Relaxed structures from a DFT study of cyclo[CH2CH2CH2CHCH2CH2CHCH] adsorbed on Cu(111)

They can include metastable forms and reference structures, such as a clean host or a free molecule. Learned potentials proposed many of the starting structures, and made any amorphous part.

A slab (C8Cu64H13), relaxed in rev-vdW-DF2 with the first 32 atoms held:
85
Lattice="10.2041 0 0 -5.102 8.837 0 0 0 25" pbc="T T F"
Cu 1.276 0.736 6
Cu 3.826 0.736 6
Cu 6.378 0.736 6
Cu 8.929 0.736 6
Cu 0 2.946 6
Cu 2.551 2.946 6
Cu 5.102 2.946 6
Cu 7.653 2.946 6
Cu -1.276 5.155 6
Cu 1.275 5.155 6
Cu 3.826 5.155 6
Cu 6.378 5.155 6
Cu -2.551 7.364 6
Cu 0 7.364 6
Cu 2.551 7.364 6
Cu 5.102 7.364 6
Cu 0 0 8.083
Cu 2.551 0 8.083
Cu 5.102 0 8.083
Cu 7.653 0 8.083
Cu -1.276 2.209 8.083
Cu 1.275 2.209 8.083
Cu 3.826 2.209 8.083
Cu 6.378 2.209 8.083
Cu -2.551 4.418 8.083
Cu 0 4.418 8.083
Cu 2.551 4.418 8.083
Cu 5.102 4.418 8.083
Cu -3.827 6.628 8.083
Cu -1.276 6.628 8.083
Cu 1.276 6.628 8.083
Cu 3.826 6.628 8.083
Cu -0.033 1.497 10.143
Cu 2.521 1.494 10.145
Cu 5.071 1.49 10.141
Cu 7.626 1.495 10.139
Cu 3.797 3.703 10.141
Cu 6.348 3.703 10.145
Cu -3.857 8.118 10.141
Cu -1.301 8.117 10.144
Cu 1.243 8.113 10.139
Cu 3.798 8.117 10.132
Cu -1.309 3.723 10.17
Cu 1.242 3.711 10.154
Cu -2.57 5.903 10.174
Cu -0.062 5.893 10.205
Cu 2.509 5.907 10.15
Cu 5.083 5.908 10.154
Cu 1.237 0.765 12.202
Cu 3.792 0.773 12.207
Cu 6.341 0.761 12.201
Cu 8.893 0.752 12.198
Cu 7.606 2.934 12.175
Cu -0.031 2.964 12.183
Cu 2.521 2.969 12.202
Cu 5.056 2.962 12.202
Cu 1.233 5.179 12.235
Cu 3.791 5.179 12.2
Cu 6.325 5.169 12.213
Cu -2.587 7.424 12.173
Cu -0.026 7.405 12.194
Cu 2.527 7.397 12.181
Cu 5.062 7.394 12.2
Cu -1.363 5.171 12.469
H -0.105 3.097 14.228
H 6.891 5.026 14.198
C -2.214 5.148 14.366
H -2.292 7.337 14.374
H 2.07 5.405 14.598
H 0.847 7.465 14.61
H 7.731 3.083 14.87
C 1.115 5.444 15.142
C -2.124 6.504 15.09
C -1.841 3.923 15.217
C 0.434 6.604 15.155
C -0.414 3.365 15.267
H -0.456 2.402 15.806
H -2.973 6.568 15.803
C 0.712 4.205 15.893
C -0.846 6.802 15.898
H 1.595 3.552 15.993
H -2.164 4.125 16.262
H -0.913 7.841 16.259
H -0.85 6.156 16.792
H 0.411 4.477 16.922

A slab (C8Cu64H13), relaxed in rev-vdW-DF2 with the first 32 atoms held:
85
Lattice="10.2041 0 0 -5.102 8.837 0 0 0 25" pbc="T T F"
Cu 1.276 0.736 6
Cu 3.826 0.736 6
Cu 6.378 0.736 6
Cu 8.929 0.736 6
Cu 0 2.946 6
Cu 2.551 2.946 6
Cu 5.102 2.946 6
Cu 7.653 2.946 6
Cu -1.276 5.155 6
Cu 1.275 5.155 6
Cu 3.826 5.155 6
Cu 6.378 5.155 6
Cu -2.551 7.364 6
Cu 0 7.364 6
Cu 2.551 7.364 6
Cu 5.102 7.364 6
Cu 0 0 8.083
Cu 2.551 0 8.083
Cu 5.102 0 8.083
Cu 7.653 0 8.083
Cu -1.276 2.209 8.083
Cu 1.275 2.209 8.083
Cu 3.826 2.209 8.083
Cu 6.378 2.209 8.083
Cu -2.551 4.418 8.083
Cu 0 4.418 8.083
Cu 2.551 4.418 8.083
Cu 5.102 4.418 8.083
Cu -3.827 6.628 8.083
Cu -1.276 6.628 8.083
Cu 1.276 6.628 8.083
Cu 3.826 6.628 8.083
Cu -0.025 1.491 10.14
Cu 2.521 1.488 10.148
Cu 5.065 1.485 10.148
Cu 7.621 1.487 10.143
Cu -1.308 3.695 10.145
Cu 3.793 3.696 10.149
Cu 6.34 3.695 10.148
Cu -2.588 5.912 10.137
Cu 5.067 5.912 10.139
Cu -3.855 8.124 10.14
Cu 3.793 8.121 10.139
Cu 1.241 3.719 10.174
Cu -0.033 5.913 10.158
Cu 2.51 5.907 10.154
Cu -1.279 8.098 10.189
Cu 1.229 8.111 10.164
Cu 3.791 0.747 12.214
Cu 1.238 0.762 12.214
Cu 6.334 0.774 12.187
Cu 8.894 0.77 12.201
Cu -0.049 2.954 12.199
Cu 2.511 2.965 12.211
Cu 5.054 2.963 12.219
Cu 7.601 2.96 12.209
Cu -1.363 5.158 12.157
Cu 3.795 5.172 12.198
Cu 6.318 5.173 12.201
Cu -2.613 7.395 12.192
Cu 2.554 7.412 12.171
Cu 5.068 7.389 12.203
Cu 1.218 5.188 12.256
Cu -0.011 7.336 12.39
H 1.157 5.442 14.173
C 0.501 6.354 14.2
H -1.661 5.895 14.264
H 2.277 7.598 14.391
H -0.407 3.785 14.839
C -0.78 5.913 14.944
C 1.337 7.402 14.95
H 0.807 8.369 14.998
C -0.719 4.524 15.603
H -1.047 6.684 15.692
H -1.746 4.24 15.894
H 3.431 5.56 16.191
C 2.359 5.617 16.412
C 1.732 6.975 16.394
H 2.203 3.527 16.472
C 1.668 4.478 16.564
C 0.189 4.393 16.842
H 2.422 7.736 16.792
H 0.831 6.994 17.028
H -0.027 3.424 17.317
H -0.107 5.167 17.573

A slab (C8Cu64H13), relaxed in rev-vdW-DF2 with the first 32 atoms held:
85
Lattice="10.2041 0 0 -5.102 8.837 0 0 0 25" pbc="T T F"
Cu 1.276 0.736 6
Cu 3.826 0.736 6
Cu 6.378 0.736 6
Cu 8.929 0.736 6
Cu 0 2.946 6
Cu 2.551 2.946 6
Cu 5.102 2.946 6
Cu 7.653 2.946 6
Cu -1.276 5.155 6
Cu 1.275 5.155 6
Cu 3.826 5.155 6
Cu 6.378 5.155 6
Cu -2.551 7.364 6
Cu 0 7.364 6
Cu 2.551 7.364 6
Cu 5.102 7.364 6
Cu 0 0 8.083
Cu 2.551 0 8.083
Cu 5.102 0 8.083
Cu 7.653 0 8.083
Cu -1.276 2.209 8.083
Cu 1.275 2.209 8.083
Cu 3.826 2.209 8.083
Cu 6.378 2.209 8.083
Cu -2.551 4.418 8.083
Cu 0 4.418 8.083
Cu 2.551 4.418 8.083
Cu 5.102 4.418 8.083
Cu -3.827 6.628 8.083
Cu -1.276 6.628 8.083
Cu 1.276 6.628 8.083
Cu 3.826 6.628 8.083
Cu 2.51 1.495 10.139
Cu 5.069 1.497 10.139
Cu 1.233 3.694 10.148
Cu 3.79 3.702 10.134
Cu 6.35 3.696 10.149
Cu -2.586 5.911 10.14
Cu -0.03 5.907 10.136
Cu 5.067 5.911 10.143
Cu -3.856 8.125 10.135
Cu -1.307 8.125 10.14
Cu -0.068 1.477 10.21
Cu 7.642 1.478 10.188
Cu -1.306 3.693 10.153
Cu 2.524 5.926 10.156
Cu 1.25 8.119 10.15
Cu 3.797 8.135 10.167
Cu 1.253 0.75 12.189
Cu 3.779 0.765 12.202
Cu 6.296 0.783 12.179
Cu -0.046 2.966 12.218
Cu 2.516 2.972 12.194
Cu 5.055 2.982 12.206
Cu 7.613 2.975 12.207
Cu -1.313 5.203 12.18
Cu 1.236 5.182 12.191
Cu 3.792 5.168 12.197
Cu 6.343 5.177 12.204
Cu -2.579 7.389 12.208
Cu -0.048 7.387 12.192
Cu 2.515 7.379 12.206
Cu 5.103 7.372 12.172
Cu 8.864 0.709 12.52
H 2.682 7.673 14.083
C 3.195 8.648 14.319
H 6.323 0.687 14.392
H 0.206 3.518 14.42
H 1.225 1.27 14.587
H -2.077 3.782 14.555
H 5.131 7.691 14.593
C -0.346 2.675 14.874
C 8.518 2.84 14.966
C 7.199 0.576 15.066
C 4.364 8.191 15.215
C 0.561 1.608 15.414
C 7.515 1.97 15.67
H 6.565 2.525 15.731
H 3.975 7.402 15.893
H 1.73 8.775 15.899
C -0.04 0.387 16.108
H 1.255 2.112 16.115
H -4.316 8.697 16.615
H 7.846 1.834 16.711
H 9.489 0.709 16.915

A slab (C8Cu64H13), relaxed in rev-vdW-DF2 with the first 32 atoms held:
85
Lattice="10.2041 0 0 -5.102 8.837 0 0 0 25" pbc="T T F"
Cu 1.276 0.736 6
Cu 3.826 0.736 6
Cu 6.378 0.736 6
Cu 8.929 0.736 6
Cu 0 2.946 6
Cu 2.551 2.946 6
Cu 5.102 2.946 6
Cu 7.653 2.946 6
Cu -1.276 5.155 6
Cu 1.275 5.155 6
Cu 3.826 5.155 6
Cu 6.378 5.155 6
Cu -2.551 7.364 6
Cu 0 7.364 6
Cu 2.551 7.364 6
Cu 5.102 7.364 6
Cu 0 0 8.083
Cu 2.551 0 8.083
Cu 5.102 0 8.083
Cu 7.653 0 8.083
Cu -1.276 2.209 8.083
Cu 1.275 2.209 8.083
Cu 3.826 2.209 8.083
Cu 6.378 2.209 8.083
Cu -2.551 4.418 8.083
Cu 0 4.418 8.083
Cu 2.551 4.418 8.083
Cu 5.102 4.418 8.083
Cu -3.827 6.628 8.083
Cu -1.276 6.628 8.083
Cu 1.276 6.628 8.083
Cu 3.826 6.628 8.083
Cu 2.512 1.49 10.143
Cu 5.07 1.491 10.141
Cu -1.31 3.698 10.145
Cu 1.243 3.695 10.138
Cu 3.796 3.699 10.132
Cu -2.585 5.908 10.142
Cu -0.031 5.91 10.141
Cu 2.523 5.914 10.14
Cu 5.066 5.92 10.149
Cu -1.31 8.117 10.145
Cu 1.247 8.115 10.145
Cu -0.053 1.482 10.17
Cu 7.632 1.484 10.174
Cu 6.353 3.69 10.155
Cu -3.868 8.116 10.154
Cu 3.792 8.155 10.204
Cu 6.303 0.738 12.172
Cu 1.24 0.755 12.185
Cu 3.778 0.756 12.202
Cu -0.014 2.993 12.173
Cu 2.518 2.969 12.199
Cu 5.053 2.967 12.199
Cu 7.613 2.986 12.215
Cu -1.314 5.189 12.2
Cu 1.235 5.176 12.201
Cu 3.785 5.161 12.182
Cu 6.337 5.176 12.201
Cu -2.59 7.38 12.204
Cu -0.051 7.376 12.206
Cu 2.5 7.368 12.197
Cu 5.057 7.391 12.23
Cu 8.862 0.808 12.469
H 1.042 0.754 14.242
H 7.995 2.611 14.177
C 8.425 1.592 14.349
H 6.472 0.598 14.353
H 2.792 6.635 14.606
H 5.187 6.581 14.611
H -0.109 2.833 14.858
C 7.279 0.86 15.072
C -0.535 1.874 15.209
C 3.336 7.416 15.155
C 4.681 7.391 15.155
C 0.648 0.901 15.276
H 1.463 1.411 15.819
H 6.806 1.574 15.777
C -4.647 8.351 15.911
C 2.53 8.438 15.887
H -3.649 7.898 16.028
H -0.879 2.065 16.25
H 1.586 7.991 16.238
H 3.082 8.759 16.788
H 5.159 8.49 16.933

A slab (C8Cu64H13), relaxed in rev-vdW-DF2 with the first 32 atoms held:
85
Lattice="10.2041 0 0 -5.102 8.837 0 0 0 25" pbc="T T F"
Cu 1.276 0.736 6
Cu 3.826 0.736 6
Cu 6.378 0.736 6
Cu 8.929 0.736 6
Cu 0 2.946 6
Cu 2.551 2.946 6
Cu 5.102 2.946 6
Cu 7.653 2.946 6
Cu -1.276 5.155 6
Cu 1.275 5.155 6
Cu 3.826 5.155 6
Cu 6.378 5.155 6
Cu -2.551 7.364 6
Cu 0 7.364 6
Cu 2.551 7.364 6
Cu 5.102 7.364 6
Cu 0 0 8.083
Cu 2.551 0 8.083
Cu 5.102 0 8.083
Cu 7.653 0 8.083
Cu -1.276 2.209 8.083
Cu 1.275 2.209 8.083
Cu 3.826 2.209 8.083
Cu 6.378 2.209 8.083
Cu -2.551 4.418 8.083
Cu 0 4.418 8.083
Cu 2.551 4.418 8.083
Cu 5.102 4.418 8.083
Cu -3.827 6.628 8.083
Cu -1.276 6.628 8.083
Cu 1.276 6.628 8.083
Cu 3.826 6.628 8.083
Cu 5.064 1.489 10.143
Cu 7.62 1.495 10.132
Cu -1.315 3.706 10.143
Cu 1.243 3.7 10.141
Cu 3.793 3.697 10.143
Cu 6.347 3.707 10.144
Cu -0.039 5.911 10.144
Cu 2.518 5.91 10.145
Cu 5.072 5.91 10.139
Cu 1.237 8.121 10.139
Cu 3.8 8.119 10.14
Cu -0.018 1.481 10.161
Cu 2.508 1.484 10.162
Cu -2.589 5.932 10.169
Cu -3.833 8.116 10.21
Cu -1.332 8.107 10.179
Cu 3.791 0.774 12.182
Cu 6.344 0.765 12.193
Cu 8.873 0.766 12.172
Cu -0.046 2.985 12.188
Cu 2.507 2.984 12.2
Cu 5.061 2.974 12.204
Cu 7.607 2.968 12.203
Cu -1.315 5.165 12.192
Cu 1.237 5.178 12.207
Cu 3.777 5.17 12.207
Cu 6.319 5.164 12.191
Cu -0.019 7.387 12.178
Cu 2.506 7.387 12.199
Cu 5.041 7.366 12.179
Cu 1.238 0.769 12.29
Cu -2.588 7.367 12.481
H 3.916 0.896 14.265
H 4.857 7.422 14.277
H -1.948 5.923 14.408
H -0.378 0.916 14.476
C -2.319 6.964 14.484
H -0.222 7.472 14.555
C 0.5 0.441 14.941
H 1.362 2.33 15.025
C -1.147 7.728 15.112
C 5.431 7.807 15.157
C 3.918 0.405 15.267
C 1.495 1.276 15.299
H 6.221 5.854 15.279
C -3.573 6.876 15.37
H 4.866 0.72 15.736
H 4.72 7.658 15.995
C 2.739 0.968 16.085
H -1 7.303 16.131
H -3.236 6.969 16.421
H 3.065 1.906 16.56
H 2.509 0.269 16.906
